Relaxed structures from a DFT study of Si on N's site at the I2 stacking fault on (0001) in GaN (P63mc)

They can include metastable forms and reference structures, such as a clean host or a free molecule. Learned potentials proposed many of the starting structures, and made any amorphous part.

A guest at one site (Ga120N119Si, charge -1), relaxed in r2SCAN:
240
Lattice="9.551 -5.5143 0 0 11.0286 0 -1.5918 -0.9191 25.9299" pbc="T T T"
Ga 4.775 -2.757 0.011
Ga 7.959 -2.757 0.008
Ga -0.001 -0.001 0.011
Ga 3.183 0.003 0
Ga 6.368 0.003 0
Ga 1.594 2.755 0
Ga 7.957 2.755 -0.001
Ga 0.001 5.514 0.011
Ga 3.187 5.513 0
Ga 6.364 5.513 -0.001
Ga 1.592 8.271 0.008
N 4.776 2.757 1.949
N 4.775 -2.757 1.96
N 7.959 -2.757 1.959
N 0 0 1.96
N 3.183 0.001 1.954
N 6.368 0.001 1.953
N 1.592 2.756 1.954
N 7.958 2.756 1.953
N 0 5.514 1.96
N 3.185 5.514 1.953
N 6.366 5.514 1.953
N 1.592 8.271 1.959
Ga 6.367 -3.678 2.59
Ga 1.593 -0.919 2.591
Ga 4.776 -0.918 2.588
Ga 7.958 -0.919 2.591
Ga 0.001 1.839 2.591
Ga 3.185 1.839 2.587
Ga 6.367 1.838 2.587
Ga 1.593 4.595 2.588
Ga 4.776 4.594 2.587
Ga 7.958 4.594 2.588
Ga -0.001 7.353 2.59
Ga 3.184 7.351 2.591
N 6.368 -3.677 4.537
N 1.592 -0.919 4.539
N 4.776 -0.919 4.537
N 7.959 -0.919 4.539
N 0 1.838 4.539
N 3.184 1.838 4.537
N 6.368 1.838 4.537
N 1.592 4.596 4.537
N 4.775 4.595 4.537
N 7.958 4.594 4.537
N 0 7.353 4.537
N 3.184 7.353 4.539
Ga 4.777 -2.758 5.175
Ga 7.958 -2.758 5.176
Ga -0.001 -0.001 5.175
Ga 3.184 0 5.174
Ga 6.368 0 5.176
Ga 1.592 2.757 5.174
Ga 4.776 2.757 5.174
Ga 7.96 2.756 5.175
Ga 0 5.515 5.175
Ga 3.184 5.515 5.176
Ga 6.367 5.515 5.175
Ga 1.591 8.271 5.176
N 4.778 -2.758 7.121
N 7.957 -2.759 7.121
N -0.003 -0.002 7.122
N 3.184 -0.002 7.12
N 6.37 -0.002 7.122
N 1.591 2.758 7.12
N 4.777 2.758 7.12
N 7.961 2.755 7.121
N 0.001 5.517 7.121
N 3.184 5.518 7.122
N 6.367 5.517 7.121
N 1.589 8.27 7.121
Ga 6.367 -3.676 7.771
Ga 1.59 -0.921 7.76
Ga 4.778 -0.921 7.76
Ga 7.965 -0.922 7.762
Ga -0.002 1.837 7.76
Ga 3.184 1.838 7.757
Ga 6.37 1.837 7.76
Ga 1.591 4.598 7.76
Ga 4.776 4.598 7.76
Ga 7.954 4.592 7.763
Ga 0 7.352 7.771
Ga 3.184 7.358 7.762
N 6.367 -3.676 9.719
N 1.587 -0.92 9.702
N 4.781 -0.92 9.702
N 7.973 -0.927 9.704
N -0.003 1.834 9.702
N 3.184 1.838 9.698
N 6.371 1.834 9.702
N 1.594 4.6 9.702
N 4.774 4.6 9.702
N 7.946 4.587 9.704
N 0 7.352 9.719
N 3.184 7.368 9.704
Ga -0.014 -0.008 10.335
Ga 3.184 -0.004 10.335
Ga 6.382 -0.008 10.335
Ga 1.589 2.759 10.335
Ga 4.779 2.759 10.335
Ga 3.184 5.531 10.335
Ga 4.776 -2.752 10.363
Ga 7.964 -2.761 10.363
Ga 7.955 2.754 10.363
Ga 0.005 5.512 10.363
Ga 6.362 5.512 10.363
Ga 1.591 8.277 10.363
N 7.967 -2.764 12.31
N 4.777 -2.747 12.31
N -0.03 -0.017 12.268
N 3.184 -0.003 12.272
N 6.397 -0.017 12.268
N 1.589 2.759 12.273
N 4.778 2.759 12.273
N 7.951 2.751 12.311
N 0.01 5.511 12.311
N 3.184 5.549 12.268
N 6.358 5.511 12.311
N 1.59 8.282 12.31
Ga 1.564 0.903 12.881
Ga 4.803 0.903 12.881
Ga 3.184 3.708 12.881
Ga 7.954 -4.604 12.958
Ga 3.184 -1.825 12.964
Ga 6.377 -1.838 12.958
Ga 7.964 0.911 12.958
Ga 0.011 3.67 12.964
Ga 6.356 3.67 12.964
Ga 1.597 6.442 12.958
Ga 4.771 6.442 12.958
Ga -0.01 9.19 12.958
N 1.538 0.888 14.791
N 4.83 0.888 14.791
N 3.184 3.739 14.791
N 7.951 -4.607 14.904
N 3.184 -1.82 14.916
N 6.381 -1.84 14.904
N 7.967 0.908 14.904
N 0.016 3.667 14.916
N 6.351 3.667 14.916
N 1.598 6.446 14.904
N 4.77 6.446 14.904
N -0.014 9.189 14.904
Ga 3.184 1.838 15.298
Ga 6.367 -3.676 15.553
Ga 1.579 -0.903 15.559
Ga 4.788 -0.903 15.559
Ga 7.974 -0.928 15.564
Ga 0.007 1.819 15.559
Ga 6.36 1.819 15.559
Ga 1.612 4.598 15.559
Ga 4.756 4.598 15.559
Ga 7.944 4.586 15.564
Ga 0 7.352 15.553
Ga 3.184 7.37 15.564
N 6.367 -3.676 17.501
N 1.523 -1.004 17.512
N 4.844 -1.003 17.512
N 7.986 -0.935 17.519
N -0.107 1.821 17.512
Si 3.184 1.838 17.497
N 6.475 1.821 17.512
N 7.932 4.58 17.519
N 1.553 4.697 17.512
N 4.814 4.697 17.512
N 0 7.352 17.501
N 3.184 7.383 17.519
Ga 7.902 -4.62 18.159
Ga 6.417 -1.875 18.159
Ga 3.184 -1.799 18.15
Ga 1.401 0.808 18.243
Ga 4.967 0.809 18.243
Ga 8.017 0.894 18.159
Ga 0.034 3.657 18.15
Ga 6.334 3.657 18.15
Ga 3.184 3.897 18.243
Ga 1.585 6.495 18.159
Ga 4.783 6.495 18.159
Ga -0.05 9.153 18.159
N 7.943 -4.602 20.123
N 3.184 -1.829 20.12
N 6.381 -1.849 20.123
N 7.975 0.912 20.123
N 0.008 3.671 20.12
N 6.36 3.671 20.12
N 1.59 6.45 20.123
N 4.778 6.45 20.123
N -0.014 9.18 20.123
N 1.532 0.884 20.208
N 4.835 0.884 20.208
N 3.184 3.745 20.207
Ga 3.184 1.838 20.683
Ga 6.367 -3.676 20.765
Ga 1.582 -0.944 20.782
Ga 4.786 -0.944 20.782
Ga 7.966 -0.923 20.753
Ga -0.026 1.841 20.782
Ga 6.394 1.841 20.782
Ga 1.576 4.616 20.782
Ga 4.792 4.616 20.782
Ga 7.952 4.591 20.753
Ga 0 7.352 20.765
Ga 3.184 7.36 20.753
N 6.367 -3.676 22.721
N 1.591 -0.934 22.735
N 4.776 -0.934 22.735
N 7.958 -0.918 22.715
N -0.013 1.845 22.735
N 3.184 1.838 22.683
N 6.381 1.845 22.735
N 1.579 4.603 22.735
N 4.788 4.603 22.735
N 7.961 4.596 22.715
N 0 7.352 22.721
N 3.184 7.35 22.715
Ga 1.596 0.921 23.325
Ga 4.771 0.921 23.325
Ga 3.184 3.671 23.325
Ga 7.956 -4.598 23.355
Ga 3.184 -1.845 23.359
Ga 6.372 -1.84 23.354
Ga 7.963 0.916 23.354
Ga -0.006 3.68 23.359
Ga 6.374 3.68 23.359
Ga 1.592 6.438 23.354
Ga 4.775 6.438 23.354
Ga -0.004 9.188 23.355
N 7.957 -4.598 25.308
N 3.184 -1.84 25.311
N 6.371 -1.839 25.307
N 1.592 0.919 25.29
N 4.775 0.919 25.29
N 7.962 0.916 25.308
N -0.002 3.677 25.311
N 3.184 3.675 25.29
N 6.369 3.677 25.31
N 1.593 6.436 25.308
N 4.775 6.436 25.308
N -0.003 9.19 25.308
Ga 3.184 1.838 25.923

A guest at one site (Ga120N119Si, charge -1), relaxed in r2SCAN:
240
Lattice="9.551 -5.5143 0 0 11.0286 0 -1.5918 -0.9191 25.9299" pbc="T T T"
Ga 4.788 -2.764 0.002
Ga 7.978 -2.755 0
Ga 3.177 -0.017 0
Ga 1.574 2.76 0
Ga 4.764 2.751 0.002
Ga 7.948 2.772 0
Ga 0 5.529 0.002
Ga 6.375 5.498 0
Ga 1.603 8.287 0
Si 0.001 0 1.937
N 6.368 0 1.942
N 3.184 5.515 1.942
N 4.802 -2.772 1.957
N 7.92 -2.656 1.953
N 3.292 -0.016 1.953
N 4.75 2.743 1.957
N 7.892 2.672 1.953
N 1.632 2.859 1.953
N 0 5.544 1.957
N 6.26 5.498 1.953
N 1.66 8.187 1.953
Ga 6.4 -3.695 2.591
Ga 4.833 -0.943 2.599
Ga 7.952 -0.857 2.599
Ga 3.152 1.82 2.591
Ga 6.318 1.801 2.599
Ga 4.719 4.571 2.599
Ga 1.599 4.657 2.599
Ga 3.234 7.316 2.599
Ga 0 7.39 2.591
Ga 1.783 -1.029 2.683
Ga 0.001 2.059 2.684
Ga 7.769 4.485 2.683
N 6.375 -3.68 4.56
N 1.652 -0.953 4.648
N 4.792 -0.925 4.563
N 7.958 -0.901 4.563
N 3.177 1.834 4.56
N 6.354 1.828 4.563
N 0 1.908 4.648
N 1.594 4.613 4.563
N 4.76 4.589 4.563
N 7.9 4.561 4.648
N 3.198 7.343 4.563
N 0 7.362 4.56
Ga 0 0 5.123
Ga 4.783 -2.761 5.194
Ga 7.944 -2.735 5.223
Ga 3.211 0.004 5.223
Ga 6.368 0 5.205
Ga 7.949 2.733 5.222
Ga 1.608 2.779 5.223
Ga 4.769 2.754 5.194
Ga 0 5.523 5.194
Ga 3.184 5.515 5.205
Ga 6.341 5.518 5.222
Ga 1.603 8.247 5.222
N 0 0.001 7.122
N 4.774 -2.756 7.155
N 7.947 -2.749 7.175
N 3.198 0.008 7.175
N 6.368 0.001 7.161
N 7.959 2.743 7.175
N 1.605 2.766 7.175
N 4.778 2.759 7.155
N 0 5.513 7.155
N 3.184 5.515 7.161
N 6.354 5.522 7.175
N 1.593 8.257 7.175
Ga 6.362 -3.672 7.799
Ga 1.588 -0.916 7.765
Ga 4.78 -0.921 7.794
Ga 7.96 -0.914 7.794
Ga 0 1.834 7.765
Ga 3.19 1.842 7.799
Ga 6.364 1.837 7.794
Ga 1.592 4.601 7.794
Ga 4.772 4.593 7.795
Ga 7.964 4.598 7.765
Ga 0 7.346 7.799
Ga 3.188 7.351 7.794
N 1.592 -0.918 9.73
N 4.778 -0.921 9.748
N 7.961 -0.915 9.748
N 0.001 1.838 9.73
N 6.365 1.838 9.748
N 1.591 4.599 9.748
N 4.774 4.593 9.748
N 7.96 4.596 9.73
N 3.187 7.352 9.748
N 6.366 -3.675 9.751
N 3.186 1.84 9.751
N 0 7.351 9.751
Ga 4.777 -2.757 10.379
Ga 7.963 -2.758 10.367
Ga 0 0 10.36
Ga 3.182 -0.002 10.367
Ga 6.368 0 10.376
Ga 1.589 2.757 10.367
Ga 4.775 2.757 10.379
Ga 7.959 2.761 10.368
Ga 0 5.516 10.379
Ga 3.184 5.515 10.376
Ga 6.37 5.512 10.368
Ga 1.593 8.275 10.368
N 4.776 -2.757 12.331
N 7.961 -2.757 12.324
N 0 0 12.319
N 3.183 -0.001 12.323
N 6.368 0 12.329
N 1.591 2.757 12.323
N 4.776 2.757 12.331
N 7.959 2.759 12.324
N 0 5.515 12.331
N 3.184 5.515 12.329
N 6.369 5.513 12.324
N 1.593 8.273 12.324
Ga 7.961 -4.595 12.958
Ga 3.184 -1.837 12.961
Ga 6.37 -1.839 12.961
Ga 1.591 0.919 12.957
Ga 4.775 0.918 12.961
Ga 7.959 0.922 12.962
Ga 0.001 3.676 12.961
Ga 3.182 3.676 12.961
Ga 6.368 3.677 12.962
Ga 1.592 6.436 12.961
Ga 4.778 6.432 12.962
Ga 0 9.192 12.958
N 7.96 -4.595 14.91
N 3.184 -1.837 14.911
N 6.368 -1.838 14.911
N 1.592 0.919 14.909
N 4.776 0.919 14.911
N 7.959 0.921 14.912
N 0.001 3.677 14.911
N 3.183 3.677 14.911
N 6.368 3.677 14.913
N 1.592 6.435 14.911
N 4.777 6.433 14.912
N 0 9.192 14.91
Ga 7.96 -0.919 15.55
Ga 3.184 1.838 15.549
Ga 3.184 7.353 15.55
Ga 6.369 -3.676 15.551
Ga 1.592 -0.919 15.551
Ga 4.776 -0.919 15.551
Ga 0 1.839 15.551
Ga 6.367 1.838 15.552
Ga 1.592 4.596 15.551
Ga 4.775 4.595 15.552
Ga 7.96 4.596 15.552
Ga 0.001 7.354 15.551
N 6.368 -3.674 17.497
N 1.594 -0.919 17.497
N 4.776 -0.919 17.496
N 7.96 -0.92 17.494
N 0.001 1.84 17.497
N 3.185 1.839 17.493
N 6.366 1.837 17.498
N 1.592 4.596 17.496
N 4.774 4.595 17.498
N 7.96 4.596 17.499
N 0.002 7.352 17.497
N 3.183 7.353 17.494
Ga 7.96 -4.593 18.138
Ga 3.187 -1.839 18.139
Ga 6.368 -1.835 18.139
Ga 1.594 0.921 18.134
Ga 4.773 0.918 18.139
Ga 7.96 0.917 18.134
Ga 0 3.679 18.139
Ga 3.181 3.675 18.139
Ga 6.366 3.676 18.138
Ga 1.595 6.433 18.139
Ga 4.774 6.435 18.134
Ga 0.002 9.19 18.138
N 7.96 -4.59 20.082
N 3.19 -1.841 20.081
N 6.368 -1.831 20.082
N 1.597 0.922 20.074
N 4.77 0.916 20.082
N 7.96 0.914 20.074
N 0 3.683 20.081
N 3.178 3.673 20.082
N 6.363 3.674 20.082
N 1.598 6.431 20.082
N 4.771 6.436 20.074
N 0.005 9.188 20.082
Ga 6.359 -3.67 20.717
Ga 1.602 -0.914 20.717
Ga 4.776 -0.919 20.737
Ga 7.96 -0.918 20.737
Ga 0.009 1.844 20.717
Ga 3.184 1.838 20.737
Ga 6.367 1.828 20.717
Ga 1.592 4.596 20.737
Ga 4.766 4.6 20.717
Ga 7.96 4.596 20.718
Ga 0.001 7.342 20.717
Ga 3.184 7.353 20.737
N 6.349 -3.663 22.652
N 1.612 -0.909 22.652
N 4.776 -0.919 22.681
N 7.96 -0.918 22.681
N 3.184 1.838 22.681
N 6.366 1.816 22.652
N 0.019 1.851 22.652
N 1.592 4.596 22.681
N 4.756 4.605 22.652
N 7.96 4.596 22.658
N 0.002 7.33 22.652
N 3.184 7.353 22.681
Ga 7.96 -4.562 23.259
Ga 3.186 -1.839 23.333
Ga 6.368 -1.835 23.333
Ga 1.589 0.918 23.333
Ga 4.774 0.918 23.333
Ga 7.96 0.923 23.333
Ga 0.001 3.679 23.333
Ga 3.182 3.675 23.333
Ga 6.339 3.66 23.259
Ga 1.594 6.432 23.333
Ga 4.779 6.432 23.333
Ga 0.029 9.174 23.259
N 7.96 -4.53 25.168
N 6.311 3.644 25.168
N 0.057 9.158 25.168
N 3.192 -1.845 25.277
N 6.37 -1.827 25.277
N 1.579 0.912 25.284
N 4.765 0.916 25.277
N 7.96 0.935 25.284
N -0.002 3.687 25.277
N 3.176 3.669 25.277
N 1.603 6.431 25.277
N 4.789 6.426 25.284
Ga 7.959 4.596 25.666
Ga 4.776 -0.919 25.925
Ga 1.592 4.596 25.925

A guest at one site (Ga120N119Si, charge -1), relaxed in r2SCAN:
240
Lattice="9.551 -5.5143 0 0 11.0286 0 -1.5918 -0.9191 25.9299" pbc="T T T"
Ga 7.902 -2.733 0.007
Ga 0.032 0.019 -0.001
Ga 6.335 0.019 -0.001
Ga 9.501 0.037 0.007
Ga 8.016 2.782 0.007
Ga 3.183 5.477 -0.001
Ga 6.417 5.551 0.007
Ga 1.584 8.21 0.007
Ga 4.782 8.21 0.007
Ga 3.183 -0.22 0.091
Ga 1.401 2.867 0.091
Ga 4.966 2.867 0.091
N 4.777 -2.774 1.971
N 7.943 -2.75 1.971
N 0.007 0.004 1.968
N 6.36 0.004 1.968
N 7.975 2.764 1.971
N -0.014 5.524 1.971
N 3.184 5.506 1.968
N 6.381 5.525 1.971
N 1.59 8.254 1.971
N 3.183 -0.069 2.056
N 1.532 2.792 2.056
N 4.835 2.792 2.056
Ga 3.184 1.838 2.53
Ga 6.367 -3.676 2.613
Ga 1.576 -0.94 2.63
Ga 4.791 -0.94 2.63
Ga 7.952 -0.915 2.602
Ga -0.027 1.835 2.63
Ga 6.394 1.835 2.631
Ga 1.581 4.62 2.63
Ga 4.786 4.62 2.63
Ga 7.966 4.599 2.602
Ga 3.184 7.345 2.602
Ga 0 7.352 2.613
N 3.184 1.838 4.53
N 6.367 -3.676 4.569
N 1.579 -0.927 4.583
N 4.788 -0.927 4.583
N 7.961 -0.92 4.563
N -0.013 1.831 4.583
N 6.381 1.831 4.583
N 1.591 4.61 4.583
N 4.776 4.61 4.583
N 7.957 4.594 4.563
N 0 7.352 4.569
N 3.184 7.354 4.563
Ga 4.775 -2.762 5.202
Ga 7.955 -2.755 5.202
Ga -0.006 -0.004 5.207
Ga 3.183 0.005 5.173
Ga 6.373 -0.004 5.207
Ga 1.596 2.755 5.173
Ga 4.771 2.755 5.173
Ga 7.963 2.76 5.202
Ga -0.004 5.516 5.202
Ga 3.183 5.521 5.207
Ga 6.372 5.516 5.202
Ga 1.592 8.267 5.202
N 3.183 0.001 7.138
N 1.592 2.757 7.138
N 4.775 2.757 7.138
N 4.774 -2.76 7.155
N 7.957 -2.755 7.155
N -0.002 -0.001 7.158
N 6.369 -0.001 7.158
N 7.961 2.76 7.155
N -0.003 5.515 7.155
N 3.183 5.516 7.158
N 6.371 5.515 7.155
N 1.593 8.268 7.155
Ga 6.367 -3.676 7.786
Ga 1.595 -0.918 7.777
Ga 4.772 -0.918 7.777
Ga 7.959 -0.919 7.788
Ga 0.002 1.84 7.777
Ga 3.183 1.838 7.771
Ga 6.365 1.84 7.777
Ga 1.591 4.592 7.777
Ga 4.776 4.592 7.777
Ga 7.96 4.596 7.789
Ga 0 7.352 7.786
Ga 3.184 7.352 7.788
N 6.367 -3.676 9.737
N 1.593 -0.919 9.731
N 4.774 -0.919 9.731
N 7.959 -0.919 9.738
N 0.001 1.839 9.731
N 3.183 1.838 9.726
N 6.367 1.839 9.731
N 1.591 4.594 9.731
N 4.776 4.594 9.731
N 7.959 4.595 9.738
N 0 7.352 9.737
N 3.184 7.353 9.738
Ga 4.775 -2.756 10.366
Ga 7.96 -2.758 10.366
Ga 0.001 0.001 10.365
Ga 3.184 0.001 10.363
Ga 6.366 0.001 10.363
Ga 1.593 2.756 10.363
Ga 4.774 2.757 10.362
Ga 7.958 2.756 10.366
Ga 0.001 5.513 10.366
Ga 3.184 5.513 10.363
Ga 6.366 5.514 10.366
Ga 1.592 8.273 10.366
N 4.775 -2.756 12.317
N 7.96 -2.758 12.316
N 0 0 12.317
N 3.184 0.001 12.316
N 6.367 0 12.315
N 1.592 2.757 12.316
N 4.775 2.757 12.314
N 7.959 2.757 12.317
N 0 5.514 12.317
N 3.184 5.514 12.315
N 6.367 5.514 12.317
N 1.592 8.273 12.316
Ga 7.959 -4.595 12.955
Ga 3.183 -1.838 12.955
Ga 6.368 -1.838 12.953
Ga 1.592 0.919 12.956
Ga 4.776 0.92 12.954
Ga 7.959 0.919 12.954
Ga 0 3.676 12.955
Ga 3.184 3.676 12.954
Ga 6.366 3.676 12.953
Ga 1.592 6.434 12.953
Ga 4.775 6.434 12.954
Ga -0.001 9.19 12.955
N 7.957 -4.595 14.903
N 3.184 -1.839 14.903
N 6.368 -1.838 14.899
N 1.592 0.919 14.904
N 4.777 0.92 14.902
N 7.959 0.919 14.901
N -0.001 3.677 14.903
N 3.185 3.677 14.902
N 6.366 3.676 14.899
N 1.592 6.435 14.899
N 4.775 6.434 14.901
N -0.001 9.189 14.903
Ga 6.365 -3.674 15.547
Ga 1.591 -0.921 15.546
Ga 4.778 -0.92 15.542
Ga 7.957 -0.918 15.547
Ga -0.002 1.839 15.546
Ga 3.185 1.839 15.546
Ga 6.37 1.84 15.547
Ga 1.592 4.598 15.542
Ga 4.778 4.597 15.547
Ga 7.957 4.594 15.542
Ga 0 7.349 15.547
Ga 3.183 7.35 15.547
N 6.362 -3.673 17.489
N 1.592 -0.924 17.49
N 4.78 -0.922 17.482
N 7.953 -0.916 17.489
N -0.005 1.841 17.49
N 3.188 1.841 17.49
N 6.373 1.841 17.489
N 1.592 4.601 17.482
N 4.781 4.598 17.489
N 7.954 4.593 17.482
N 0 7.346 17.489
N 3.183 7.346 17.489
Ga 7.949 -4.6 18.125
Ga 3.192 -1.844 18.125
Ga 6.367 -1.838 18.144
Ga 1.592 0.919 18.125
Ga 4.785 0.914 18.125
Ga 7.959 0.919 18.145
Ga -0.001 3.687 18.125
Ga 3.184 3.687 18.125
Ga 6.367 3.676 18.144
Ga 1.592 6.433 18.144
Ga 4.775 6.433 18.145
Ga -0.009 9.185 18.125
N 7.939 -4.605 20.06
N 3.202 -1.85 20.06
N 6.367 -1.838 20.089
N 1.592 0.919 20.066
N 4.795 0.909 20.06
N 7.959 0.919 20.088
N -0.002 3.699 20.06
N 3.185 3.699 20.06
N 6.368 3.676 20.089
N 1.592 6.433 20.089
N 4.775 6.433 20.088
N -0.019 9.178 20.06
Ga 6.365 -3.675 20.741
Ga 1.592 -0.952 20.667
Ga 4.772 -0.917 20.74
Ga 7.957 -0.918 20.741
Ga 6.369 1.839 20.741
Ga -0.029 1.855 20.667
Ga 3.212 1.855 20.667
Ga 1.592 4.592 20.74
Ga 4.777 4.597 20.741
Ga 7.962 4.597 20.74
Ga 0 7.35 20.741
Ga 3.184 7.35 20.741
N 1.592 -0.984 22.576
N -0.057 1.871 22.576
N 3.24 1.871 22.576
N 6.359 -3.669 22.684
N 4.762 -0.911 22.692
N 7.948 -0.916 22.684
N 6.375 1.846 22.684
N 1.592 4.58 22.692
N 4.786 4.598 22.684
N 7.973 4.603 22.692
N 0.002 7.342 22.684
N 3.181 7.342 22.684
Ga 1.592 0.919 23.074
Ga 7.966 -4.578 23.338
Ga 3.165 -1.84 23.338
Ga 6.355 -1.831 23.34
Ga 4.768 0.936 23.338
Ga 7.959 0.919 23.333
Ga -0.011 3.661 23.338
Ga 3.195 3.661 23.338
Ga 6.379 3.683 23.34
Ga 1.592 6.419 23.34
Ga 4.775 6.433 23.333
Ga 0.018 9.188 23.338
N 7.851 -4.579 25.291
N 3.223 -1.939 25.291
N 6.341 -1.823 25.295
Si 1.592 0.919 25.275
N 4.883 0.935 25.291
N 7.959 0.919 25.28
N 6.393 3.691 25.295
N -0.068 3.761 25.291
N 3.251 3.761 25.291
N 1.592 6.403 25.295
N 4.775 6.433 25.28
N -0.04 9.089 25.291
